Relaxed surfaces of MgAu5Ba3 (P-62m)

Miller indices refer to the conventional cell with roughly a = 8.3 Å, c = 4.1 Å. A slab's termination, or an adsorbate's site, needn't be the most stable one. Unless it was free, the lattice is the bulk crystal's, which may come from another functional.

A (20-21) slab with Au4Ba5 beyond the crystal's formula (Au19Ba14Mg3), relaxed in r2SCAN:
36
Lattice="8.3856 0 0 4.1928 11.2274 0 0 0 28.0952" pbc="T T F"
Ba 9.864 9.955 8.192
Ba 1.502 3.111 9.218
Au 2.907 0.039 9.548
Au 0.05 0.086 9.489
Ba 5.482 8.059 9.974
Au 7.079 5.034 10.308
Au 4.172 4.955 10.372
Ba 5.719 1.931 10.734
Au 10.997 9.701 11.198
Mg 8.373 9.906 11.403
Ba 9.83 6.49 11.862
Au 8.412 3.351 12.214
Au 2.867 3.308 12.308
Ba 1.138 0.194 12.676
Au 7.04 8.326 13.044
Au 4.165 8.2 13.096
Ba 5.704 5.175 13.4
Mg 4.176 1.833 14.048
Au 6.8 1.833 14.048
Ba 9.897 9.718 14.695
Au 8.358 6.693 14.999
Au 2.848 6.567 15.051
Ba 9.524 3.472 15.419
Au 2.867 0.357 15.787
Au 8.412 0.314 15.881
Ba 5.637 8.403 16.233
Mg 4.18 4.986 16.692
Au 6.805 5.192 16.897
Ba 5.719 1.735 17.361
Au 8.365 9.937 17.723
Au 11.272 9.858 17.787
Ba 9.675 6.833 18.121
Au 2.907 3.627 18.547
Au 8.436 3.58 18.606
Ba 1.502 0.554 18.877
Ba 5.671 4.938 19.903

A (20-21) slab with Au4Ba3 beyond the crystal's formula (Au19Ba12Mg3), relaxed in r2SCAN:
34
Lattice="8.3856 0 0 4.1928 11.2274 0 0 0 25.6584" pbc="T T F"
Ba 5.624 11.157 8.064
Au 4.193 8.151 8.421
Au 6.992 8.164 8.526
Ba 5.378 4.798 8.752
Au 7.043 1.767 9.146
Au 4.177 1.689 9.189
Ba 9.883 9.792 9.432
Mg 8.452 6.513 9.925
Au 2.675 6.49 10.131
Ba 1.48 3.203 10.745
Au 8.404 0.068 11.013
Au 2.871 0.017 11.086
Ba 5.421 8.145 11.464
Au 7.088 5.041 11.686
Au 4.207 4.892 11.921
Ba 5.707 1.886 12.256
Mg 8.409 9.795 12.829
Au 11.009 9.795 12.829
Ba 9.9 6.477 13.402
Au 8.4 3.471 13.738
Au 2.895 3.321 13.972
Ba 1.228 0.218 14.194
Au 4.211 8.295 14.646
Au 7.064 8.346 14.572
Ba 5.672 5.16 14.913
Au 6.867 1.872 15.527
Mg 4.259 1.85 15.734
Ba 9.883 9.799 16.227
Au 2.851 6.595 16.512
Au 8.369 6.674 16.47
Ba 9.571 3.565 16.906
Au 2.799 0.198 17.132
Au 8.386 0.212 17.238
Ba 5.624 8.434 17.594

A (20-21) slab with Au10Ba12 beyond the crystal's formula (Au40Ba30Mg6), relaxed in r2SCAN:
76
Lattice="8.3856 0 0 0 22.4548 0 0 0 31.1968" pbc="T T F"
Ba 1.461 0.304 8
Ba 5.634 4.457 8.857
Au 7.124 1.69 9.228
Au 4.158 1.662 9.283
Ba 5.659 21.122 9.622
Ba 1.455 3.164 10.796
Ba 5.705 14.556 10.835
Au 0.063 22.308 10.933
Au 2.866 22.286 11.014
Au 6.808 11.451 11.318
Ba 5.346 8.18 11.544
Ba 1.32 19.222 11.529
Au 7.082 5.112 11.74
Au 4.166 5.007 11.796
Au 0.011 16.141 11.935
Au 2.886 16.205 11.892
Ba 5.713 1.917 12.295
Ba 1.45 13.089 12.255
Mg 0.019 9.856 12.703
Au 6.827 20.872 12.793
Au 2.65 9.827 12.955
Mg 4.206 21.129 12.98
Ba 1.468 6.508 13.364
Ba 5.666 17.715 13.498
Au 0.008 3.42 13.782
Au 2.877 3.368 13.848
Au 4.203 14.515 13.752
Au 7.059 14.52 13.857
Ba 1.127 0.166 14.225
Ba 5.394 11.416 14.259
Au 7.09 8.316 14.439
Au 2.864 19.555 14.618
Au 4.227 8.203 14.653
Au 8.383 19.419 14.713
Ba 5.711 5.177 14.944
Ba 1.503 16.367 15.018
Mg 4.142 1.833 15.598
Au 6.793 1.833 15.598
Au 2.603 13.06 15.598
Mg 8.383 13.06 15.598
Ba 1.503 9.753 16.179
Ba 5.711 20.944 16.253
Au 8.383 6.701 16.483
Au 4.227 17.917 16.544
Au 2.864 6.566 16.579
Au 7.09 17.804 16.758
Ba 5.394 14.704 16.938
Ba 1.127 3.499 16.972
Au 2.877 0.298 17.349
Au 7.059 11.6 17.34
Au 0.008 0.245 17.415
Au 4.203 11.605 17.445
Ba 5.666 8.405 17.699
Ba 1.468 19.612 17.832
Mg 4.206 4.992 18.217
Au 2.65 16.293 18.242
Au 6.827 5.248 18.403
Mg 0.019 16.264 18.494
Ba 5.713 1.748 18.902
Ba 1.45 13.031 18.942
Au 2.886 9.915 19.305
Au 0.011 9.979 19.262
Au 4.166 21.113 19.401
Au 7.082 21.009 19.457
Ba 1.32 6.898 19.668
Ba 5.346 17.94 19.653
Au 6.808 14.669 19.879
Au 2.866 3.835 20.182
Au 0.063 3.812 20.264
Ba 1.455 0.501 20.401
Ba 5.705 11.564 20.362
Ba 5.659 4.999 21.574
Au 4.158 2.003 21.914
Au 7.124 1.975 21.969
Ba 5.634 21.663 22.34
Ba 1.461 3.361 23.197

A (20-21) slab with Au2Ba3 beyond the crystal's formula (Au22Ba15Mg4), relaxed in r2SCAN:
41
Lattice="8.3856 0 0 4.1928 11.2274 0 0 0 28.4276" pbc="T T F"
Ba 5.719 11.224 8.093
Au 6.804 8.109 8.557
Ba 5.387 4.788 8.771
Au 7.072 1.733 9.107
Au 4.194 1.678 9.16
Ba 9.841 9.795 9.511
Mg 8.434 6.538 9.94
Au 2.678 6.513 10.197
Ba 1.476 3.19 10.698
Au 0.028 0.013 10.976
Au 2.886 0.009 11.1
Ba 5.416 8.116 11.508
Au 7.101 5.024 11.681
Au 4.258 4.9 11.895
Ba 5.726 1.87 12.211
Au 11.021 9.743 12.813
Mg 8.396 9.8 12.867
Ba 9.907 6.479 13.438
Au 8.376 3.402 13.724
Au 2.874 3.293 13.82
Ba 1.162 0.2 14.214
Au 7.067 8.335 14.607
Au 4.183 8.226 14.703
Ba 5.714 5.149 14.989
Mg 4.203 1.828 15.56
Au 6.828 1.885 15.615
Ba 9.919 9.758 16.216
Au 8.451 6.728 16.532
Au 2.908 6.604 16.747
Ba 9.609 3.511 16.92
Au 2.886 0.392 17.328
Au 8.413 0.387 17.452
Ba 5.669 8.438 17.729
Au 6.871 5.115 18.23
Mg 4.241 5.089 18.487
Ba 5.648 1.832 18.917
Au 8.387 9.949 19.267
Au 11.265 9.894 19.321
Ba 9.579 6.839 19.657
Au 2.611 3.519 19.871
Ba 1.526 0.404 20.334

A (20-21) slab with Au8Ba5 beyond the crystal's formula (Au23Ba14Mg3), relaxed in r2SCAN:
40
Lattice="8.3856 0 0 4.1928 11.2274 0 0 0 28.0952" pbc="T T F"
Ba 9.999 9.726 8.086
Au 2.599 6.557 8.726
Ba 1.436 3.291 9.156
Au 8.342 7.345 9.335
Au 0.079 0.137 9.49
Au 2.93 0.12 9.486
Ba 5.286 8.03 9.884
Au 7.056 5.019 10.339
Au 4.209 4.878 10.354
Ba 5.703 1.846 10.738
Mg 8.326 9.567 11.07
Au 10.994 9.805 11.266
Ba 9.922 6.411 11.957
Au 8.414 3.334 12.22
Au 2.88 3.234 12.267
Ba 1.222 0.196 12.653
Au 7.041 8.288 13.004
Au 4.164 8.225 13.113
Ba 5.667 5.145 13.454
Mg 4.196 1.833 14.048
Au 6.819 1.833 14.048
Ba 9.86 9.748 14.641
Au 8.357 6.668 14.982
Au 2.848 6.605 15.091
Ba 9.608 3.469 15.442
Au 2.88 0.431 15.829
Au 8.414 0.331 15.875
Ba 5.729 8.482 16.138
Au 6.801 5.088 16.829
Mg 4.133 5.325 17.025
Ba 5.703 1.819 17.357
Au 8.402 10.015 17.741
Au 11.249 9.874 17.756
Ba 9.479 6.863 18.211
Au 2.93 3.546 18.609
Au 8.464 3.529 18.605
Au 4.15 7.548 18.76
Ba 1.436 0.374 18.939
Au 6.792 8.335 19.369
Ba 5.806 5.167 20.009

A (20-21) slab with Ba5 beyond the crystal's formula (Au20Ba17Mg4), relaxed in r2SCAN:
41
Lattice="8.3856 0 0 4.1928 11.2274 0 0 0 30.8644" pbc="T T F"
Ba 9.818 9.927 8.196
Ba 1.594 2.906 9.209
Au 8.399 0.059 9.465
Au 7.101 11.2 9.581
Ba 5.464 8.195 9.987
Ba 5.786 1.905 10.74
Au 10.988 9.666 11.207
Mg 8.379 9.961 11.501
Ba 9.835 6.481 11.945
Au 8.424 3.4 12.143
Au 2.933 3.337 12.182
Ba 1.078 0.173 12.68
Au 7.032 8.227 12.973
Au 4.161 8.126 13.069
Ba 5.641 5.08 13.538
Mg 4.161 1.661 13.868
Au 6.808 1.859 14.014
Ba 9.91 9.695 14.742
Au 8.353 6.625 14.947
Au 2.861 6.561 15.093
Ba 9.6 3.465 15.432
Au 2.861 0.37 15.771
Au 8.353 0.306 15.918
Ba 5.717 8.462 16.122
Au 6.808 5.072 16.85
Mg 4.161 5.269 16.996
Ba 5.641 1.85 17.326
Au 8.354 10.031 17.795
Au 11.224 9.93 17.891
Ba 9.464 6.758 18.184
Au 8.424 3.531 18.721
Au 2.933 3.593 18.682
Ba 1.449 0.449 18.92
Mg 4.187 8.197 19.364
Au 6.795 8.492 19.658
Ba 5.786 5.026 20.125
Ba 9.656 9.963 20.877
Au 2.908 6.958 21.283
Au 8.399 6.872 21.399
Ba 1.594 4.024 21.655
Ba 5.625 8.231 22.668

A (20-21) slab with Au28Ba20 beyond the crystal's formula (Au38Ba26Mg2), relaxed in r2SCAN:
66
Lattice="8.3856 0 0 0 22.4548 0 0 0 28.0952" pbc="T T F"
Ba 5.546 20.82 8.539
Au 6.745 17.841 8.897
Ba 5.569 14.635 9.237
Ba 1.43 3.009 9.271
Au 8.352 0.032 9.503
Au 4.399 11.487 9.616
Au 2.837 22.42 9.601
Ba 5.416 8 10.043
Ba 1.224 19.262 10.029
Au 4.139 4.947 10.414
Au 7.023 4.984 10.384
Au 0.017 16.111 10.398
Au 2.854 16.231 10.439
Ba 5.668 1.774 10.79
Ba 1.641 13.025 10.784
Au 2.776 9.809 11.278
Au 6.874 20.96 11.417
Ba 1.425 6.521 11.839
Ba 5.63 17.746 11.954
Au 0.029 3.318 12.237
Au 2.854 3.251 12.293
Au 7.114 14.451 12.251
Au 4.277 14.569 12.254
Ba 1.273 0.136 12.673
Ba 5.458 11.4 12.691
Au 7.046 8.282 12.923
Au 2.834 19.493 13.035
Au 4.187 8.149 13.09
Au 0.003 19.392 13.196
Ba 5.648 5.148 13.475
Ba 1.482 16.352 13.56
Mg 4.194 1.833 14.048
Au 6.808 1.833 14.048
Mg 0.027 13.06 14.048
Au 2.655 13.06 14.048
Ba 1.482 9.768 14.535
Ba 5.648 20.972 14.62
Au 0.003 6.729 14.899
Au 4.187 17.971 15.005
Au 2.834 6.627 15.06
Au 7.046 17.838 15.172
Ba 1.273 3.529 15.422
Ba 5.458 14.72 15.405
Au 2.854 0.415 15.802
Au 4.277 11.552 15.841
Au 7.114 11.67 15.845
Au 0.029 0.347 15.858
Ba 5.63 8.374 16.141
Ba 1.425 19.599 16.256
Au 6.874 5.16 16.678
Au 2.776 16.311 16.817
Ba 5.668 1.892 17.306
Ba 1.641 13.095 17.312
Au 2.854 9.889 17.656
Au 0.017 10.009 17.697
Au 7.023 21.136 17.711
Au 4.139 21.174 17.681
Ba 1.224 6.858 18.067
Ba 5.416 18.12 18.052
Au 2.837 3.7 18.494
Au 4.399 14.634 18.479
Au 8.352 3.633 18.592
Ba 1.43 0.657 18.825
Ba 5.569 11.485 18.858
Au 6.745 8.279 19.199
Ba 5.546 5.3 19.556

A (20-21) slab with Au14Ba11 beyond the crystal's formula (Au19Ba14Mg), relaxed in r2SCAN:
34
Lattice="8.3856 0 0 4.1928 11.2274 0 0 0 28.0952" pbc="T T F"
Ba 9.692 9.753 8.498
Ba 1.444 3.084 9.257
Au 8.354 0.069 9.486
Au 2.834 0.032 9.588
Ba 5.532 8.042 10.035
Au 4.19 4.938 10.438
Au 7.074 5.007 10.388
Ba 5.693 1.827 10.796
Au 11.078 9.673 11.312
Ba 9.84 6.492 11.893
Au 8.43 3.328 12.25
Au 2.873 3.263 12.308
Ba 1.279 0.158 12.651
Au 7.069 8.281 13.023
Au 4.227 8.178 13.131
Ba 5.681 5.149 13.505
Mg 4.205 1.833 14.048
Au 6.821 1.833 14.048
Ba 9.874 9.744 14.591
Au 8.42 6.714 14.965
Au 2.876 6.612 15.072
Ba 9.664 3.507 15.444
Au 8.43 0.337 15.845
Au 2.873 0.402 15.787
Ba 5.648 8.401 16.203
Au 6.885 5.22 16.783
Ba 5.693 1.839 17.299
Au 11.267 9.886 17.707
Au 8.383 9.954 17.658
Ba 9.725 6.851 18.06
Au 2.834 3.633 18.507
Au 8.354 3.597 18.609
Ba 1.444 0.581 18.838
Ba 5.499 5.14 19.597

A (20-21) slab with Au16Ba11 beyond the crystal's formula (Au21Ba14Mg), relaxed in r2SCAN:
36
Lattice="8.3856 0 0 4.1928 11.2274 0 0 0 28.0952" pbc="T T F"
Ba 9.754 9.607 8.531
Au 2.545 6.602 8.851
Ba 1.456 3.197 9.212
Au 8.378 0.085 9.466
Au 2.846 0.011 9.551
Ba 5.42 8.035 9.987
Au 4.193 4.909 10.395
Au 7.061 4.984 10.407
Ba 5.705 1.816 10.785
Au 11.089 9.771 11.385
Ba 9.826 6.498 11.9
Au 8.469 3.319 12.238
Au 2.901 3.257 12.291
Ba 1.321 0.158 12.63
Au 7.057 8.267 12.994
Au 4.216 8.171 13.125
Ba 5.681 5.143 13.497
Mg 4.228 1.833 14.048
Au 6.851 1.833 14.048
Ba 9.874 9.75 14.598
Au 8.409 6.721 14.97
Au 2.864 6.626 15.101
Ba 1.321 3.507 15.465
Au 2.901 0.408 15.804
Au 8.469 0.346 15.857
Ba 5.634 8.394 16.195
Au 6.896 5.121 16.71
Ba 5.705 1.85 17.31
Au 11.254 9.908 17.688
Au 8.386 9.983 17.7
Ba 9.613 6.858 18.108
Au 2.846 3.655 18.544
Au 8.378 3.58 18.63
Ba 1.456 0.469 18.883
Au 6.737 8.291 19.244
Ba 5.562 5.286 19.564
